Relaxed point defects in HfZrCu2GeSi (I4mm)

Each is one defect in a periodic cell, named by the atoms that it adds and removes. Nearby atoms may have rearranged, and its site needn't be the most stable one. Unless it was free, the lattice is the bulk crystal's, which may come from another functional.

One Hf vacancy (Cu18Ge9Hf8Si9Zr9), relaxed in r2SCAN:
53
Lattice="5.6325 5.6325 6.6939 5.6325 -5.6325 6.6939 22.5302 0 13.3878" pbc="T T T"
Ge 7.51 0 4.997
Cu 7.534 -1.877 6.716
Cu 9.394 0 6.709
Cu 7.534 1.877 6.716
Si 7.465 -3.8 8.298
Si 7.518 0 8.302
Si 11.265 0 8.285
Si 7.465 3.8 8.298
Hf 9.39 -1.875 8.925
Hf 13.14 -1.875 8.925
Hf 9.39 1.875 8.925
Hf 13.14 1.875 8.925
Zr 11.265 0 11.015
Zr 11.265 -3.754 11.053
Zr 15.019 0 11.053
Zr 11.265 3.754 11.053
Ge 13.134 -1.869 11.716
Ge 16.898 -1.878 11.691
Ge 13.134 1.869 11.716
Ge 16.898 1.878 11.691
Cu 16.898 -3.761 13.403
Cu 15.021 -1.902 13.41
Cu 18.775 -1.902 13.41
Cu 13.18 0 13.425
Cu 16.898 0 13.403
Cu 20.615 0 13.425
Cu 15.021 1.902 13.41
Cu 18.775 1.902 13.41
Cu 16.898 3.761 13.403
Si 16.898 -1.885 14.996
Si 20.697 -1.833 14.991
Si 20.697 1.833 14.991
Si 16.898 1.885 14.996
Hf 15.044 0 15.609
Hf 18.751 0 15.609
Zr 20.647 -1.883 17.749
Zr 24.413 -1.883 17.749
Zr 20.647 1.883 17.749
Zr 24.413 1.883 17.749
Ge 22.53 0 18.317
Ge 26.293 -3.763 18.41
Ge 26.285 0 18.385
Ge 26.293 3.763 18.41
Cu 28.163 -3.717 20.119
Cu 26.261 -1.877 20.104
Cu 24.401 0 20.097
Cu 28.163 0 20.097
Cu 26.261 1.877 20.104
Cu 28.163 3.717 20.119
Si 26.277 0 21.69
Hf 28.163 -1.853 22.303
Hf 28.163 1.853 22.303
Zr 30.041 0 24.441

One Zr vacancy (Cu18Ge9Hf9Si9Zr8), relaxed in r2SCAN:
53
Lattice="5.6325 5.6325 6.6939 5.6325 -5.6325 6.6939 22.5302 0 13.3878" pbc="T T T"
Ge 7.513 0 4.992
Cu 7.533 -1.88 6.69
Cu 9.39 0 6.697
Cu 7.533 1.88 6.69
Si 7.505 -3.76 8.274
Si 7.509 0 8.294
Si 11.265 0 8.328
Si 7.505 3.76 8.274
Hf 9.378 -1.887 8.906
Hf 9.378 1.887 8.906
Zr 11.265 -3.765 11.046
Zr 15.03 0 11.046
Zr 11.265 3.765 11.046
Ge 16.898 -1.88 11.686
Ge 13.058 -1.793 11.686
Ge 13.058 1.793 11.686
Ge 16.898 1.88 11.686
Cu 16.898 -3.758 13.391
Cu 15.018 -1.9 13.384
Cu 18.777 -1.9 13.384
Cu 13.191 0 13.39
Cu 16.898 0 13.396
Cu 20.605 0 13.39
Cu 15.018 1.9 13.384
Cu 18.777 1.9 13.384
Cu 16.898 3.758 13.391
Si 16.898 -1.877 14.988
Si 20.658 -1.872 14.968
Si 16.898 1.877 14.988
Si 20.658 1.872 14.968
Hf 18.785 -3.746 15.599
Hf 15.023 0 15.607
Hf 18.772 0 15.607
Hf 22.53 0 15.631
Hf 18.785 3.746 15.599
Zr 20.643 -1.887 17.729
Zr 24.417 -1.887 17.729
Zr 20.643 1.887 17.729
Zr 24.417 1.887 17.729
Ge 26.37 -3.84 18.38
Ge 22.53 0 18.383
Ge 26.282 0 18.38
Ge 26.37 3.84 18.38
Cu 28.163 -3.707 20.084
Cu 26.262 -1.88 20.078
Cu 24.405 0 20.085
Cu 28.163 0 20.09
Cu 26.262 1.88 20.078
Cu 28.163 3.707 20.084
Si 26.286 0 21.682
Hf 28.163 -1.875 22.3
Hf 28.163 1.875 22.3
Zr 30.03 0 24.434

One Cu vacancy (Cu17Ge9Hf9Si9Zr9), relaxed in r2SCAN:
53
Lattice="5.6325 5.6325 6.6939 5.6325 -5.6325 6.6939 22.5302 0 13.3878" pbc="T T T"
Ge 7.508 -0.002 5.003
Cu 7.562 -1.877 6.703
Cu 9.397 0.014 6.7
Cu 7.505 1.878 6.703
Si 7.495 -3.755 8.26
Si 7.508 -0.002 8.281
Si 11.265 0.003 8.292
Si 7.508 3.757 8.281
Hf 9.39 -1.881 8.92
Hf 9.383 1.878 8.92
Zr 11.265 -3.755 11.043
Zr 11.265 0.011 11.044
Zr 15.018 0.007 11.032
Zr 11.265 3.744 11.044
Ge 13.14 -1.876 11.697
Ge 16.898 -1.879 11.678
Ge 13.114 1.878 11.735
Ge 16.898 1.878 11.686
Cu 16.898 -3.755 13.394
Cu 15.029 -1.891 13.394
Cu 18.766 -1.891 13.394
Cu 13.194 -0.001 13.397
Cu 16.898 -0.001 13.396
Cu 20.601 -0.001 13.397
Cu 15.028 1.878 13.394
Cu 18.767 1.878 13.394
Cu 16.898 3.756 13.396
Si 16.898 -1.881 14.986
Si 20.654 -1.876 14.975
Si 16.898 1.878 14.987
Si 20.668 1.878 14.954
Hf 18.779 -3.755 15.613
Hf 15.023 0.004 15.614
Hf 18.773 0.004 15.614
Hf 22.53 0.017 15.588
Hf 18.773 3.751 15.614
Zr 20.651 -1.885 17.726
Zr 24.41 -1.885 17.726
Zr 20.648 1.878 17.734
Zr 24.413 1.878 17.734
Ge 26.314 -3.755 18.429
Ge 22.53 0.001 18.372
Ge 26.287 -0.002 18.391
Ge 26.287 3.757 18.391
Cu 26.233 -1.877 20.091
Cu 24.399 0.014 20.088
Cu 28.163 -0.019 20.088
Cu 26.29 1.878 20.091
Cu 28.163 3.774 20.088
Si 26.287 -0.002 21.669
Hf 28.163 -1.895 22.282
Hf 28.163 1.878 22.299
Zr 30.042 0.007 24.42

One Ge vacancy (Cu18Ge8Hf9Si9Zr9), relaxed in r2SCAN:
53
Lattice="5.6325 5.6325 6.6939 5.6325 -5.6325 6.6939 22.5302 0 13.3878" pbc="T T T"
Ge 7.532 0 5.005
Cu 5.633 -3.742 6.687
Cu 7.512 -1.871 6.706
Cu 9.423 0 6.687
Cu 7.512 1.871 6.706
Cu 5.633 3.742 6.687
Si 7.508 -3.757 8.275
Si 7.507 0 8.303
Si 11.265 0 8.263
Si 7.508 3.757 8.275
Hf 9.385 -1.88 8.91
Hf 9.385 1.88 8.91
Zr 11.265 -3.766 11.047
Zr 11.265 0 11.031
Zr 15.031 0 11.047
Zr 11.265 3.766 11.047
Ge 13.164 -1.899 11.68
Ge 16.898 -1.899 11.699
Ge 13.164 1.899 11.68
Ge 16.898 1.899 11.699
Cu 16.898 -3.79 13.381
Cu 15.027 -1.88 13.4
Cu 18.768 -1.88 13.4
Cu 13.155 0 13.381
Cu 16.898 0 13.398
Cu 20.64 0 13.381
Cu 15.027 1.88 13.4
Cu 18.768 1.88 13.4
Cu 16.898 3.79 13.381
Si 16.898 -1.874 14.997
Si 20.655 -1.876 14.969
Si 16.898 1.874 14.997
Si 20.655 1.876 14.969
Hf 18.778 -3.752 15.604
Hf 15.016 0 15.615
Hf 18.78 0 15.615
Hf 22.53 0 15.58
Hf 18.778 3.752 15.604
Zr 20.707 -1.823 17.719
Zr 24.353 -1.823 17.719
Zr 20.707 1.823 17.719
Zr 24.353 1.823 17.719
Ge 26.263 -3.733 18.374
Ge 26.263 0 18.393
Ge 26.263 3.733 18.374
Cu 26.283 -1.871 20.094
Cu 24.373 0 20.075
Cu 28.163 0 20.092
Cu 26.283 1.871 20.094
Si 26.288 0 21.691
Hf 28.163 -1.882 22.309
Hf 28.163 1.882 22.309
Zr 30.029 0 24.434

One Si vacancy (Cu18Ge9Hf9Si8Zr9), relaxed in r2SCAN:
53
Lattice="5.6325 5.6325 6.6939 5.6325 -5.6325 6.6939 22.5302 0 13.3878" pbc="T T T"
Ge 7.505 0 4.979
Cu 7.513 -1.873 6.695
Cu 5.633 0 6.695
Cu 9.415 0 6.726
Cu 7.513 1.873 6.695
Si 7.519 -3.746 8.291
Si 7.529 0 8.279
Si 7.519 3.746 8.291
Hf 9.404 -1.861 8.922
Hf 13.126 -1.861 8.922
Hf 9.404 1.861 8.922
Hf 13.126 1.861 8.922
Zr 11.265 -3.753 11.025
Zr 15.018 0 11.025
Zr 11.265 3.753 11.025
Zr 11.265 0 11.065
Ge 13.142 -1.877 11.699
Ge 16.898 -1.872 11.673
Ge 13.142 1.877 11.699
Ge 16.898 1.872 11.673
Cu 16.898 -3.783 13.42
Cu 15.025 -1.88 13.389
Cu 18.77 -1.88 13.389
Cu 13.144 0 13.4
Cu 16.898 0 13.389
Cu 20.651 0 13.4
Cu 15.025 1.88 13.389
Cu 18.77 1.88 13.389
Cu 16.898 3.783 13.42
Si 16.898 -1.897 14.973
Si 20.644 -1.886 14.985
Si 16.898 1.897 14.973
Si 20.644 1.886 14.985
Hf 15.032 0 15.597
Hf 18.763 0 15.597
Hf 22.53 0 15.622
Zr 20.652 -1.878 17.737
Zr 24.408 -1.878 17.737
Zr 20.652 1.878 17.737
Zr 24.408 1.878 17.737
Ge 26.285 -3.755 18.393
Ge 22.53 0 18.425
Ge 26.291 0 18.366
Ge 26.285 3.755 18.393
Cu 28.163 -3.754 20.094
Cu 26.282 -1.873 20.083
Cu 24.38 0 20.114
Cu 26.282 1.873 20.083
Cu 28.163 3.754 20.094
Si 26.266 0 21.667
Hf 28.163 -1.865 22.291
Hf 28.163 1.865 22.291
Zr 30.042 0 24.413
